Relaxed structures: LuCu6Se8

In LuCu6Se8, every Cu atom was replaced by Li, Mn or Ni. Each began in the structure of LuCu6Se8, and the atoms and the lattice relaxed within its symmetry.

LuCu6Se8 (Fm-3m), relaxed in PBEsol:
{"group": "Fm-3m", "cell": {"a": 11.511}, "sites": [["Cu", "24d", 0, 0.25, 0.25], ["Lu", "4a", 0, 0, 0], ["Se", "32f", 0.1419, 0.1419, 0.1419]]}

LuLi6Se8 (Fm-3m), unstable to distortion according to a learned potential, relaxed in r2SCAN:
{"group": "Fm-3m", "cell": {"a": 12.093}, "sites": [["Li", "24d", 0, 0.25, 0.25], ["Lu", "4a", 0, 0, 0], ["Se", "32f", 0.1361, 0.1361, 0.1361]]}

LuLi6Se8 (Fm-3m), unstable to distortion according to a learned potential, relaxed in HSE06:
{"group": "Fm-3m", "cell": {"a": 12.115}, "sites": [["Li", "24d", 0, 0.25, 0.25], ["Lu", "4a", 0, 0, 0], ["Se", "32f", 0.1343, 0.1343, 0.1343]]}

LuMn6Se8 (Fm-3m), spin-polarized, not the ground state, relaxed in r2SCAN:
{"group": "Fm-3m", "cell": {"a": 12.28}, "sites": [["Lu", "4a", 0, 0, 0], ["Mn", "24d", 0, 0.25, 0.25], ["Se", "32f", 0.1401, 0.1401, 0.1401]]}

LuMn6Se8 (Fm-3m), spin-polarized, not the ground state, relaxed in HSE06:
{"group": "Fm-3m", "cell": {"a": 12.351}, "sites": [["Lu", "4a", 0, 0, 0], ["Mn", "24d", 0, 0.25, 0.25], ["Se", "32f", 0.1396, 0.1396, 0.1396]]}

LuNi6Se8 (Fm-3m), relaxed in r2SCAN:
{"group": "Fm-3m", "cell": {"a": 11.272}, "sites": [["Lu", "4a", 0, 0, 0], ["Ni", "24d", 0, 0.25, 0.25], ["Se", "32f", 0.1448, 0.1448, 0.1448]]}

LuNi6Se8 (Fm-3m), relaxed in HSE06:
{"group": "Fm-3m", "cell": {"a": 11.307}, "sites": [["Lu", "4a", 0, 0, 0], ["Ni", "24d", 0, 0.25, 0.25], ["Se", "32f", 0.1451, 0.1451, 0.1451]]}

LuNi6Se8 (Fm-3m), held on the lattice of LuCu6Se8, relaxed in PBEsol:
{"group": "Fm-3m", "cell": {"a": 11.511}, "sites": [["Lu", "4a", 0, 0, 0], ["Ni", "24d", 0, 0.25, 0.25], ["Se", "32f", 0.1447, 0.1447, 0.1447]]}

LuNi6Se8 (Fm-3m), held on the lattice of LuCu6Se8, relaxed in r2SCAN:
{"group": "Fm-3m", "cell": {"a": 11.613}, "sites": [["Lu", "4a", 0, 0, 0], ["Ni", "24d", 0, 0.25, 0.25], ["Se", "32f", 0.1444, 0.1444, 0.1444]]}

LuNi6Se8 (Fm-3m), held on the lattice of LuCu6Se8, relaxed in HSE06:
{"group": "Fm-3m", "cell": {"a": 11.652}, "sites": [["Lu", "4a", 0, 0, 0], ["Ni", "24d", 0, 0.25, 0.25], ["Se", "32f", 0.1447, 0.1447, 0.1447]]}
